Relaxed structures from a DFT study of interstitial H in amorphous In-Ga oxide (In:Ga = 1:5)

They can include metastable forms and reference structures, such as a clean host or a free molecule. Learned potentials proposed many of the starting structures, and made any amorphous part.

A periodic cell (Ga60HIn12O108, charge +1), relaxed in r2SCAN:
181
Lattice="13.0567 0 0 0 13.0567 0 0 0 13.0567" pbc="T T T"
Ga 11.37 1.112 0.067
O 5.14 10.602 0.058
O 12.469 10.258 0.208
O 12.581 2.503 0.253
Ga 9.61 5.304 0.388
In 1.01 11.572 0.407
O 1.759 0.497 0.594
O 6.071 5.538 0.575
In 7.144 10.443 0.6
Ga 12.211 4.2 0.836
O 4.552 0.392 0.923
Ga 6.299 1.216 0.898
O 12.879 7.429 0.947
O 9.863 8.634 0.882
Ga 2.325 4.033 1.214
O 3.344 5.511 1.244
Ga 2.997 8.758 1.548
O 10.791 0.32 1.605
O 0.664 4.829 1.607
Ga 9.616 11.887 1.577
Ga 3.016 1.039 1.787
O 10.678 4.455 1.811
O 4.553 7.795 1.839
O 2.245 10.377 1.762
O 8.644 6.17 1.868
In 11.627 9.2 1.874
O 7.313 9.053 2.222
O 7.869 11.973 2.175
O 3.037 2.768 2.343
Ga 6.795 5.541 2.255
Ga 8.827 7.974 2.274
Ga 0.546 6.614 2.412
O 6.701 1.503 2.632
O 0.292 11.886 2.589
O 2.101 7.589 2.705
O 10.738 10.991 2.686
O 7.638 4.008 2.894
Ga 3.466 6.333 2.921
Ga 5.808 8.368 3.062
Ga 11.762 12.634 3.135
Ga 1.116 10.39 3.257
O 5.163 4.594 3.392
O 13.017 8.935 3.418
O 2.666 0.332 3.499
In 9.551 4.467 3.492
O 10.162 8.205 3.499
Ga 7.152 12.942 3.519
O 6.605 6.78 3.642
O 12.677 1.332 3.676
Ga 6.303 3.028 3.746
O 2.374 4.97 3.704
O 5.486 12.211 3.764
O 13.003 6.232 4.111
O 4.751 9.468 4.055
Ga 3.483 3.534 4.197
Ga 4.272 0.379 4.427
Ga 1.273 1.17 4.457
O 4.758 2.125 4.496
O 4.052 7.025 4.581
O 9.768 2.683 4.657
O 2.184 10.299 4.684
O 10.779 13.049 4.691
Ga 0.907 4.598 4.836
Ga 11.446 1.933 4.953
O 1.876 2.819 5.029
O 12.23 3.83 5.039
Ga 5.375 5.772 4.966
O 7.719 0.571 5.134
Ga 12.97 7.852 5.109
Ga 3.209 8.685 5.124
Ga 10.075 9.011 5.111
Ga 5.082 10.879 5.178
O 9.677 5.515 5.278
O 6.902 3.265 5.549
O 9.232 10.546 5.602
Ga 8.4 2.207 5.779
O 4.337 4.418 5.825
O 11.812 9.217 5.751
O 1.635 7.869 5.859
O 1.009 0.072 5.951
O 6.722 10.893 5.992
O 4.196 12.476 5.968
Ga 11.344 5.057 6.12
Ga 10.074 12.107 6.08
O 8.793 8.117 6.231
O 6.531 6.242 6.345
Ga 8.385 6.328 6.349
O 3.882 9.899 6.447
In 2.261 11.463 6.445
O 1.618 4.982 6.578
O 12.116 6.664 6.605
Ga 5.301 3.124 6.743
O 11.509 1.476 6.787
Ga 7.844 9.643 6.862
In 6.865 12.728 6.905
Ga 2.119 6.677 7.191
O 3.685 2.307 7.348
Ga 0.078 0.755 7.393
Ga 2.283 3.481 7.449
Ga 12.139 10.086 7.377
O 8.884 12.804 7.393
O 8.84 2.467 7.609
O 3.811 7.132 7.593
O 6.281 8.874 7.649
O 0.852 10.366 7.603
O 11.143 11.612 7.556
O 6.158 1.489 7.654
O 10.999 4.29 7.727
Ga 5.609 7.171 7.68
O 0.813 2.438 7.855
H 9.628 4.981 7.892
O 8.758 5.507 7.966
Ga 10.687 2.553 8.125
O 6.051 3.953 8.349
Ga 12.171 7.04 8.448
In 4.571 10.008 8.375
O 8.837 10.143 8.44
O 2.95 12.113 8.389
O 11.448 8.772 8.525
O 5.631 11.979 8.477
In 4.194 0.673 8.59
Ga 7.31 2.612 8.658
O 0.957 6.726 8.706
Ga 9.478 11.851 8.856
O 0.318 12.954 8.972
O 2.553 4.207 9.279
O 6.045 6.702 9.403
Ga 9.802 8.878 9.395
In 1.534 11.064 9.508
O 11.612 1.86 9.588
Ga 0.259 2.598 9.6
O 10.968 6.409 9.698
O 3.021 9.611 9.716
Ga 5.581 4.978 9.831
O 8.326 7.882 9.882
Ga 1.454 5.526 10.03
In 8.713 5.85 10.058
O 4.531 2.029 10.233
O 13.044 4.34 10.213
O 5.733 9.878 10.244
Ga 6.288 11.613 10.177
O 7.97 12.196 10.173
O 9.834 3.938 10.284
Ga 12.143 12.801 10.32
O 7.582 2.027 10.384
O 10.38 12.356 10.366
O 12.878 11.037 10.62
O 1.604 1.922 10.655
Ga 11.389 4.922 10.685
Ga 6.599 8.239 10.69
O 7.114 4.685 10.833
Ga 3.173 3.192 10.867
O 0.028 8.149 11.125
O 10.366 9.296 11.116
O 5.123 12.733 11.103
O 4.4 4.653 11.201
Ga 5.992 1.411 11.292
Ga 8.995 2.797 11.441
Ga 12.152 9.631 11.531
O 5.056 7.771 11.642
In 3.851 9.481 11.606
O 1.911 6.019 11.717
Ga 8.877 12.733 11.701
O 12.678 0.294 12.062
O 9.815 1.294 12.136
O 9.133 6.488 12.088
O 2.68 11.362 12.069
Ga 9.248 8.324 12.237
O 7.543 8.988 12.188
Ga 1.06 1.714 12.428
O 11.33 5.027 12.51
Ga 0.935 7.433 12.477
O 7.181 0.389 12.569
Ga 6.731 4.238 12.582
In 4.098 6.278 12.589
O 2.38 3.116 12.67
Ga 4.245 12.152 12.677
O 5.847 2.614 12.783
O 2.611 8.263 12.874
O 8.533 3.791 12.954
O 9.043 11.381 12.961

A periodic cell (Ga60HIn12O108, charge +1), relaxed in HSE06:
181
Lattice="13.0567 0 0 0 13.0567 0 0 0 13.0567" pbc="T T T"
O 5.185 10.608 0.049
Ga 11.36 1.112 0.061
O 12.506 10.261 0.209
O 12.571 2.496 0.27
Ga 9.608 5.299 0.394
In 1.052 11.553 0.45
O 1.744 0.497 0.592
O 6.069 5.535 0.579
In 7.164 10.42 0.603
O 4.555 0.407 0.928
Ga 6.299 1.233 0.896
Ga 12.201 4.185 0.858
O 12.886 7.432 0.948
O 9.879 8.632 0.883
Ga 2.326 4.047 1.201
O 3.342 5.527 1.228
Ga 2.983 8.744 1.548
O 10.791 0.316 1.598
O 0.659 4.825 1.601
Ga 9.612 11.894 1.573
Ga 3.008 1.056 1.768
O 10.666 4.451 1.826
O 2.253 10.364 1.797
O 8.637 6.175 1.857
O 4.542 7.809 1.859
In 11.639 9.207 1.865
O 7.315 9.042 2.219
O 7.877 11.966 2.184
O 3.032 2.779 2.321
Ga 6.796 5.545 2.256
Ga 8.835 7.973 2.267
Ga 0.54 6.599 2.406
O 6.715 1.508 2.627
O 0.297 11.872 2.609
O 2.087 7.575 2.689
O 10.746 10.992 2.658
O 7.636 4.018 2.91
Ga 3.458 6.338 2.917
Ga 5.807 8.372 3.068
Ga 11.761 12.625 3.13
Ga 1.119 10.379 3.281
O 5.166 4.593 3.385
O 13.009 8.939 3.42
O 2.666 0.347 3.478
In 9.544 4.445 3.499
O 10.153 8.21 3.498
Ga 7.155 12.946 3.514
O 6.591 6.779 3.637
O 12.67 1.319 3.677
Ga 6.295 3.03 3.744
O 2.377 4.969 3.697
O 5.497 12.21 3.768
O 13.01 6.227 4.109
O 4.779 9.457 4.1
Ga 3.483 3.533 4.184
Ga 4.269 0.373 4.404
Ga 1.272 1.169 4.443
O 4.748 2.119 4.46
O 4.044 7.026 4.576
O 9.766 2.67 4.66
O 2.191 10.289 4.701
O 10.783 13.028 4.693
Ga 0.914 4.588 4.835
Ga 11.445 1.922 4.947
O 1.872 2.818 4.998
O 12.232 3.829 5.037
Ga 5.368 5.777 4.954
O 7.716 0.556 5.138
Ga 12.975 7.843 5.103
Ga 10.068 8.993 5.114
Ga 3.223 8.687 5.156
Ga 5.088 10.888 5.19
O 9.668 5.506 5.271
O 6.894 3.236 5.548
O 9.221 10.525 5.599
Ga 8.394 2.188 5.774
O 4.351 4.412 5.807
O 11.804 9.189 5.754
O 1.019 0.085 5.944
O 1.635 7.866 5.862
O 4.183 12.472 5.939
O 6.712 10.899 6.032
Ga 11.338 5.051 6.109
Ga 10.064 12.085 6.072
O 8.785 8.107 6.231
O 6.528 6.235 6.34
Ga 8.382 6.32 6.352
In 2.266 11.476 6.439
O 3.88 9.915 6.47
O 1.636 4.973 6.575
O 12.122 6.646 6.604
Ga 5.305 3.137 6.748
O 11.527 1.479 6.774
Ga 7.846 9.635 6.867
In 6.865 12.729 6.921
Ga 2.115 6.673 7.188
Ga 0.096 0.771 7.385
O 3.693 2.33 7.356
Ga 12.133 10.07 7.37
O 8.879 12.783 7.388
Ga 2.286 3.49 7.476
O 11.12 11.579 7.546
O 8.836 2.446 7.601
O 3.809 7.137 7.567
O 6.281 8.861 7.645
O 0.842 10.383 7.585
O 6.153 1.481 7.659
O 10.972 4.284 7.706
Ga 5.605 7.162 7.676
O 0.819 2.447 7.867
H 9.624 4.982 7.891
O 8.765 5.518 7.973
Ga 10.69 2.548 8.1
O 6.059 3.945 8.357
Ga 12.167 7.025 8.441
In 4.6 9.999 8.377
O 8.839 10.128 8.447
O 2.897 12.189 8.365
O 11.444 8.755 8.518
O 5.602 11.986 8.485
In 4.184 0.69 8.588
Ga 7.312 2.6 8.65
O 0.954 6.714 8.702
Ga 9.479 11.838 8.849
O 0.283 12.96 8.958
O 2.545 4.211 9.294
O 6.022 6.708 9.403
Ga 9.808 8.871 9.404
In 1.522 11.088 9.467
O 11.6 1.881 9.57
Ga 0.244 2.604 9.604
O 10.979 6.397 9.702
O 3.048 9.692 9.722
Ga 5.596 4.98 9.834
O 8.333 7.872 9.896
Ga 1.445 5.528 10.037
In 8.731 5.85 10.066
O 4.514 2.016 10.242
O 13.039 4.346 10.221
O 5.753 9.879 10.243
Ga 6.279 11.621 10.178
O 7.961 12.199 10.167
O 9.832 3.953 10.313
Ga 12.134 12.796 10.32
O 7.57 2.048 10.384
O 10.372 12.356 10.356
O 12.896 11.044 10.611
O 1.585 1.934 10.66
Ga 11.389 4.925 10.71
Ga 6.604 8.24 10.703
O 7.12 4.713 10.843
Ga 3.166 3.19 10.872
O 0.037 8.159 11.133
O 10.386 9.289 11.119
O 5.137 12.739 11.121
O 4.401 4.655 11.191
Ga 5.99 1.42 11.295
Ga 8.988 2.8 11.446
Ga 12.173 9.644 11.531
O 5.046 7.783 11.644
In 3.855 9.496 11.61
O 1.917 6.038 11.711
Ga 8.865 12.738 11.693
O 12.658 0.322 12.04
O 9.808 1.295 12.129
O 9.164 6.484 12.088
O 2.716 11.353 12.132
Ga 9.267 8.316 12.238
O 7.559 8.966 12.2
Ga 1.043 1.711 12.427
O 11.332 5.015 12.532
Ga 0.941 7.444 12.48
O 7.186 0.42 12.568
Ga 6.733 4.246 12.584
In 4.098 6.274 12.569
O 2.368 3.118 12.665
Ga 4.28 12.151 12.698
O 5.848 2.624 12.779
O 2.609 8.285 12.869
O 8.527 3.793 12.955
O 9.024 11.394 12.961

A periodic cell (Ga60HIn12O108, charge +1), relaxed in r2SCAN:
181
Lattice="13.0567 0 0 0 13.0567 0 0 0 13.0567" pbc="T T T"
Ga 11.419 1.107 0.045
O 5.183 10.669 0.028
O 12.489 10.298 0.176
O 12.618 2.498 0.275
Ga 9.641 5.312 0.388
In 1.051 11.59 0.378
O 1.786 0.514 0.573
O 6.063 5.536 0.628
In 7.165 10.429 0.585
Ga 6.321 1.296 0.829
O 4.586 0.445 0.875
Ga 12.209 4.179 0.866
O 12.891 7.468 0.894
O 9.873 8.65 0.914
Ga 2.323 4.044 1.198
O 3.339 5.521 1.27
Ga 9.602 11.917 1.536
O 10.806 0.321 1.574
O 0.66 4.827 1.638
Ga 2.996 8.767 1.553
Ga 3.051 1.056 1.758
O 10.671 4.454 1.835
In 11.647 9.243 1.837
O 2.254 10.392 1.754
O 8.672 6.191 1.865
O 4.539 7.805 1.864
O 7.856 12.013 2.128
O 7.317 9.05 2.218
O 3.029 2.782 2.335
Ga 6.864 5.605 2.262
Ga 8.845 7.991 2.316
Ga 0.535 6.649 2.358
O 6.663 1.546 2.592
O 10.709 10.989 2.637
O 0.289 11.884 2.573
O 2.09 7.599 2.705
O 7.607 4.049 2.935
Ga 3.446 6.334 2.946
Ga 5.817 8.358 3.074
Ga 11.744 12.605 3.11
Ga 1.122 10.399 3.243
O 13.002 8.953 3.392
O 2.675 0.333 3.458
In 9.553 4.45 3.537
Ga 7.119 12.979 3.47
O 5.051 4.551 3.575
O 10.129 8.114 3.59
O 12.641 1.298 3.659
O 6.552 6.764 3.654
Ga 6.28 3.037 3.77
O 2.341 4.979 3.76
O 5.487 12.195 3.753
O 12.954 6.239 4.036
O 4.777 9.449 4.095
Ga 3.432 3.49 4.2
Ga 4.263 0.346 4.426
Ga 1.252 1.123 4.404
O 4.738 2.097 4.519
O 9.731 2.608 4.594
Ga 0.767 4.537 4.646
O 3.996 7.001 4.62
O 2.182 10.284 4.671
O 10.763 12.967 4.682
Ga 11.4 1.867 4.936
O 1.781 2.81 4.967
O 12.107 3.85 4.958
Ga 12.931 7.84 5.05
O 7.664 0.607 5.092
Ga 5.229 5.704 5.093
Ga 3.208 8.693 5.114
Ga 5.117 10.869 5.208
Ga 10.016 8.781 5.262
O 9.563 5.387 5.424
O 6.885 3.31 5.567
O 9.202 10.372 5.647
Ga 8.384 2.204 5.781
O 1.591 7.867 5.816
O 11.783 9.15 5.76
O 1.057 0.05 5.916
O 4.17 12.419 5.944
O 4.107 4.289 6.019
Ga 10.06 11.97 6.032
O 6.73 10.938 6.06
Ga 11.238 5.004 6.19
O 6.414 6.231 6.386
In 2.267 11.432 6.45
O 8.772 7.94 6.466
O 3.863 9.854 6.473
O 1.415 4.959 6.615
Ga 8.275 6.109 6.609
O 12.093 6.618 6.576
O 11.603 1.485 6.755
Ga 5.314 3.012 6.798
Ga 7.822 9.612 6.911
In 6.898 12.817 6.928
H 0.585 4.841 7.125
Ga 2.045 6.795 7.212
O 3.723 2.094 7.338
O 8.93 12.774 7.314
Ga 0.183 0.811 7.355
Ga 2.514 3.467 7.402
Ga 12.149 10.035 7.373
O 8.991 2.475 7.543
O 11.138 11.543 7.523
O 3.758 6.974 7.551
O 6.221 8.908 7.645
O 0.867 10.293 7.594
O 6.357 1.628 7.674
Ga 5.533 7.223 7.697
O 0.961 2.482 7.81
O 11.469 4.235 7.803
Ga 10.792 2.585 8.108
O 8.357 5.079 8.131
O 5.863 4.002 8.385
Ga 12.101 7.002 8.418
In 4.562 10.118 8.398
O 3.034 11.994 8.423
O 11.41 8.739 8.517
O 8.796 10.172 8.486
O 5.68 12.045 8.488
Ga 7.522 3.114 8.556
In 4.227 0.618 8.718
O 0.901 6.687 8.686
Ga 9.515 11.877 8.815
O 0.402 12.927 8.89
O 2.611 4.237 9.223
O 5.871 6.836 9.447
Ga 9.767 8.894 9.399
O 11.749 1.829 9.55
Ga 0.365 2.645 9.541
In 1.542 10.992 9.504
O 10.976 6.37 9.715
O 3.039 9.541 9.731
Ga 5.542 5.075 9.843
O 8.319 7.838 9.827
Ga 1.514 5.537 10.027
In 8.805 5.817 10.022
O 8.013 12.289 10.128
O 4.543 2.059 10.247
O 5.766 9.917 10.246
Ga 6.36 11.638 10.18
Ga 12.195 12.882 10.235
O 7.632 2.249 10.276
O 9.931 3.899 10.301
O 0.076 4.336 10.27
O 10.434 12.385 10.316
O 1.675 1.938 10.627
O 12.881 11.081 10.582
Ga 11.455 4.89 10.703
Ga 6.609 8.238 10.683
Ga 3.213 3.22 10.875
O 7.083 4.864 10.856
O 0.07 8.226 11.077
O 10.374 9.295 11.114
O 5.191 12.796 11.058
Ga 6.102 1.529 11.19
O 4.372 4.71 11.222
Ga 9.024 2.801 11.439
Ga 12.155 9.681 11.496
In 3.895 9.508 11.618
O 1.94 6.074 11.7
Ga 8.936 12.765 11.657
O 5.127 7.834 11.77
O 12.728 0.326 12.012
O 2.728 11.395 12.04
O 9.879 1.309 12.106
O 9.189 6.493 12.082
O 7.594 9.005 12.155
Ga 9.282 8.316 12.257
Ga 1.086 1.725 12.394
Ga 0.957 7.492 12.43
O 7.259 0.533 12.486
O 11.373 5.027 12.531
Ga 6.759 4.304 12.569
In 4.128 6.317 12.632
Ga 4.294 12.216 12.618
O 5.861 2.687 12.724
O 2.378 3.142 12.659
O 8.551 3.819 12.937
O 2.625 8.297 12.875
O 9.041 11.41 12.919

A periodic cell (Ga60HIn12O108, charge +1), relaxed in HSE06:
181
Lattice="13.0567 0 0 0 13.0567 0 0 0 13.0567" pbc="T T T"
Ga 11.414 1.107 0.038
O 5.224 10.672 0.024
O 12.527 10.313 0.171
O 12.61 2.492 0.294
Ga 9.639 5.311 0.392
In 1.096 11.576 0.422
O 1.774 0.516 0.566
O 6.056 5.533 0.633
In 7.183 10.412 0.588
Ga 6.323 1.308 0.832
O 4.589 0.458 0.884
Ga 12.195 4.164 0.889
O 12.902 7.479 0.886
O 9.89 8.65 0.911
Ga 2.32 4.06 1.186
O 3.337 5.535 1.256
Ga 9.598 11.927 1.535
O 10.812 0.314 1.566
O 0.654 4.828 1.629
Ga 2.985 8.751 1.554
Ga 3.043 1.072 1.741
O 8.661 6.206 1.84
In 11.662 9.257 1.812
O 2.26 10.374 1.785
O 10.657 4.458 1.852
O 4.529 7.817 1.889
O 7.865 12.009 2.143
O 7.318 9.044 2.215
O 3.025 2.794 2.313
Ga 6.875 5.62 2.256
Ga 0.526 6.642 2.348
Ga 8.853 7.996 2.307
O 6.679 1.552 2.591
O 10.719 10.988 2.609
O 0.294 11.864 2.594
O 2.077 7.584 2.691
O 7.598 4.062 2.938
Ga 3.439 6.335 2.944
Ga 5.819 8.363 3.083
Ga 11.745 12.593 3.105
Ga 1.12 10.377 3.263
O 2.675 0.347 3.436
O 12.987 8.948 3.384
In 9.54 4.414 3.546
Ga 7.124 12.985 3.474
O 5.038 4.544 3.599
O 6.534 6.761 3.648
O 10.104 8.107 3.599
O 12.634 1.278 3.66
Ga 6.272 3.042 3.769
O 2.343 4.972 3.752
O 5.501 12.196 3.764
O 12.958 6.235 4.028
O 4.806 9.434 4.145
Ga 3.426 3.479 4.185
Ga 4.258 0.339 4.407
Ga 1.25 1.116 4.39
O 4.729 2.089 4.493
O 9.724 2.591 4.605
Ga 0.769 4.53 4.637
O 3.982 6.995 4.621
O 2.184 10.261 4.683
O 10.763 12.944 4.681
Ga 11.392 1.846 4.926
O 1.774 2.805 4.934
O 12.106 3.849 4.939
Ga 12.926 7.83 5.043
O 7.665 0.596 5.102
Ga 5.211 5.702 5.101
Ga 3.219 8.687 5.148
Ga 5.121 10.877 5.222
Ga 9.995 8.771 5.264
O 9.555 5.371 5.418
O 6.88 3.304 5.556
O 9.178 10.36 5.649
Ga 8.369 2.193 5.794
O 1.583 7.862 5.816
O 11.764 9.128 5.755
O 1.074 0.056 5.909
O 4.141 12.406 5.915
O 4.095 4.266 6.044
Ga 10.043 11.954 6.029
O 6.711 10.95 6.114
Ga 11.241 4.999 6.167
O 6.403 6.223 6.389
In 2.261 11.43 6.439
O 8.755 7.93 6.467
O 3.854 9.864 6.496
O 1.417 4.949 6.609
Ga 8.268 6.099 6.605
O 12.091 6.607 6.565
O 11.631 1.489 6.737
Ga 5.332 3.014 6.816
Ga 7.814 9.606 6.927
In 6.902 12.826 6.951
H 0.593 4.816 7.114
Ga 2.034 6.782 7.202
Ga 0.209 0.827 7.344
O 8.928 12.764 7.317
O 3.754 2.089 7.369
Ga 2.552 3.477 7.405
Ga 12.132 10.015 7.36
O 9.014 2.482 7.538
O 3.749 6.989 7.52
O 11.117 11.514 7.512
O 6.422 1.656 7.644
O 0.847 10.3 7.572
Ga 5.522 7.223 7.7
O 6.209 8.907 7.653
O 0.994 2.487 7.809
O 11.48 4.235 7.777
Ga 10.815 2.585 8.078
O 8.354 5.083 8.136
O 5.878 3.995 8.402
Ga 12.094 6.98 8.405
In 4.567 10.134 8.403
O 3.003 12.004 8.412
O 11.403 8.717 8.505
O 8.803 10.16 8.492
O 5.648 12.088 8.506
Ga 7.542 3.109 8.554
O 0.896 6.678 8.677
In 4.168 0.612 8.755
Ga 9.518 11.866 8.811
O 0.389 12.932 8.872
O 2.61 4.242 9.228
O 5.861 6.84 9.448
Ga 9.774 8.886 9.406
O 11.761 1.847 9.523
Ga 0.372 2.661 9.53
In 1.515 10.981 9.465
O 10.982 6.355 9.713
O 3.051 9.594 9.745
Ga 5.561 5.078 9.848
O 8.327 7.833 9.844
Ga 1.508 5.541 10.024
In 8.814 5.815 10.023
O 8.01 12.277 10.131
O 5.774 9.928 10.243
Ga 6.35 11.654 10.185
Ga 12.192 12.899 10.222
O 4.528 2.044 10.261
O 7.627 2.264 10.283
O 9.929 3.911 10.326
O 0.073 4.345 10.269
O 10.43 12.404 10.301
O 1.669 1.953 10.627
O 12.882 11.096 10.566
Ga 11.455 4.891 10.723
Ga 6.609 8.245 10.687
Ga 3.21 3.225 10.878
O 7.09 4.883 10.87
O 0.087 8.254 11.08
O 10.391 9.29 11.116
O 5.198 12.803 11.081
Ga 6.101 1.538 11.196
O 4.375 4.714 11.213
Ga 9.019 2.805 11.447
Ga 12.169 9.702 11.493
In 3.9 9.521 11.626
O 1.948 6.096 11.683
Ga 8.93 12.771 11.651
O 5.115 7.842 11.764
O 12.712 0.363 11.983
O 9.87 1.311 12.107
O 9.221 6.49 12.076
O 2.762 11.386 12.105
O 7.605 8.988 12.164
Ga 9.296 8.309 12.254
Ga 1.071 1.728 12.388
Ga 0.967 7.506 12.425
O 7.26 0.555 12.488
Ga 6.761 4.311 12.576
O 11.373 5.012 12.55
In 4.13 6.315 12.615
Ga 4.327 12.213 12.644
O 5.866 2.695 12.725
O 2.365 3.149 12.653
O 8.547 3.823 12.941
O 2.63 8.312 12.872
O 9.024 11.425 12.922

A periodic cell (Ga60HIn12O108, charge +1), relaxed in r2SCAN:
181
Lattice="13.0567 0 0 0 13.0567 0 0 0 13.0567" pbc="T T T"
Ga 11.419 1.1 0.078
O 5.197 10.68 0.062
O 12.489 10.295 0.158
O 12.61 2.495 0.277
Ga 9.617 5.305 0.422
In 1.048 11.586 0.412
O 6.092 5.618 0.541
O 1.792 0.503 0.588
Ga 6.32 1.345 0.798
Ga 12.199 4.185 0.844
In 7.144 10.509 0.767
O 4.604 0.461 0.9
O 12.894 7.474 0.903
O 9.915 8.644 1.046
Ga 2.337 4.054 1.19
O 3.37 5.525 1.206
Ga 3.008 8.765 1.538
O 10.833 0.317 1.613
O 0.667 4.846 1.555
Ga 9.651 11.91 1.564
Ga 3.055 1.064 1.767
O 10.677 4.457 1.841
O 4.58 7.855 1.8
In 11.714 9.263 1.847
O 2.259 10.378 1.759
O 8.664 6.202 1.856
Ga 6.844 5.535 2.211
O 7.903 12.001 2.18
O 3.052 2.788 2.317
O 7.327 9.071 2.327
Ga 0.53 6.609 2.36
Ga 8.831 7.973 2.418
O 6.71 1.532 2.558
O 2.084 7.575 2.633
O 0.308 11.843 2.597
O 10.741 10.977 2.669
O 7.703 4.021 2.873
Ga 3.433 6.326 2.885
Ga 5.795 8.336 3.107
Ga 11.781 12.592 3.156
O 5.191 4.547 3.314
Ga 1.178 10.377 3.294
O 13.015 8.957 3.416
O 2.684 0.33 3.46
Ga 7.135 12.989 3.48
In 9.593 4.484 3.576
O 6.63 6.747 3.605
O 12.666 1.286 3.675
Ga 6.34 3.034 3.699
O 2.351 4.961 3.666
O 10.092 8.032 3.712
O 5.507 12.193 3.76
O 12.956 6.217 4.044
Ga 3.475 3.521 4.168
O 4.814 9.398 4.2
Ga 4.281 0.366 4.411
Ga 1.28 1.142 4.424
O 4.78 2.111 4.465
O 4.094 6.985 4.484
O 9.776 2.612 4.59
O 2.243 10.248 4.71
O 10.795 12.95 4.712
Ga 0.852 4.572 4.773
Ga 11.443 1.893 4.948
Ga 5.401 5.701 4.872
O 1.836 2.814 4.951
O 12.168 3.825 5.03
Ga 12.899 7.839 5.035
O 7.76 0.553 5.084
Ga 5.097 10.883 5.22
Ga 3.264 8.587 5.308
Ga 10.024 8.79 5.338
O 6.946 3.288 5.495
O 9.606 5.352 5.492
Ga 8.41 2.186 5.74
O 9.198 10.377 5.716
O 4.35 4.378 5.759
O 1.535 7.857 5.779
O 11.789 9.165 5.798
O 1.038 0.055 5.927
O 4.165 12.467 5.939
O 6.709 10.892 6.097
Ga 10.064 11.984 6.066
Ga 11.322 4.963 6.27
O 6.486 6.265 6.277
In 2.272 11.443 6.446
O 1.563 4.959 6.524
O 3.899 9.946 6.521
Ga 8.325 6.133 6.609
O 12.065 6.628 6.607
O 8.81 7.955 6.581
Ga 5.286 3.01 6.654
O 11.543 1.434 6.771
In 6.907 12.778 6.904
Ga 7.814 9.608 6.963
Ga 1.946 6.668 7.111
O 3.65 7.333 7.121
O 3.597 2.302 7.256
Ga 0.126 0.754 7.368
Ga 2.261 3.502 7.433
Ga 5.415 7.257 7.399
Ga 12.15 10.04 7.416
O 8.927 12.776 7.356
O 6.052 1.467 7.473
O 8.909 2.465 7.543
O 0.864 10.331 7.62
O 11.124 11.542 7.573
O 6.236 8.847 7.734
O 0.816 2.439 7.858
O 11.304 4.204 7.897
Ga 10.735 2.515 8.109
O 8.318 5.19 8.213
O 5.911 3.9 8.275
Ga 12.107 7.023 8.436
In 4.621 10.148 8.428
O 3.01 12.111 8.394
In 4.242 0.727 8.485
O 5.682 12.032 8.505
Ga 7.664 3.377 8.588
O 11.372 8.748 8.557
O 8.754 10.164 8.563
O 0.911 6.721 8.691
Ga 9.506 11.87 8.854
O 0.353 12.938 8.937
O 5.557 6.592 9.132
O 2.591 4.268 9.236
H 6.495 6.779 9.307
Ga 9.713 8.861 9.437
In 1.571 11.078 9.496
O 11.631 1.794 9.608
Ga 0.245 2.601 9.586
O 10.94 6.398 9.73
O 3.079 9.625 9.731
Ga 5.384 4.82 9.754
O 8.128 7.848 9.877
Ga 1.463 5.542 10.022
In 8.815 5.858 10.143
O 8.016 12.371 10.141
O 4.52 2.12 10.158
O 7.596 2.35 10.247
Ga 6.343 11.777 10.204
O 9.853 3.924 10.321
O 0.037 4.324 10.276
O 5.81 10.039 10.348
Ga 12.168 12.833 10.291
O 10.425 12.302 10.384
O 1.603 1.935 10.64
O 12.901 11.049 10.583
Ga 11.418 4.876 10.675
O 6.964 4.968 10.761
Ga 3.136 3.185 10.872
Ga 6.715 8.527 10.952
Ga 6.057 1.592 11.147
O 0.046 8.174 11.092
O 10.354 9.243 11.144
O 5.185 12.882 11.126
O 4.323 4.672 11.222
Ga 8.998 2.773 11.459
Ga 12.165 9.654 11.482
O 5.137 7.818 11.564
In 3.89 9.546 11.623
O 1.937 6.065 11.69
Ga 8.935 12.773 11.694
O 12.719 0.29 12.054
O 9.895 1.316 12.12
O 9.171 6.541 12.137
O 2.738 11.404 12.072
Ga 1.072 1.71 12.422
Ga 0.964 7.468 12.444
Ga 9.354 8.342 12.409
O 7.67 9.065 12.397
O 7.297 0.632 12.464
Ga 6.71 4.35 12.484
O 11.317 5 12.511
In 4.152 6.347 12.581
O 5.821 2.729 12.692
O 2.372 3.112 12.666
Ga 4.299 12.232 12.653
O 2.668 8.279 12.841
O 8.491 3.867 12.885
O 9.037 11.434 12.962
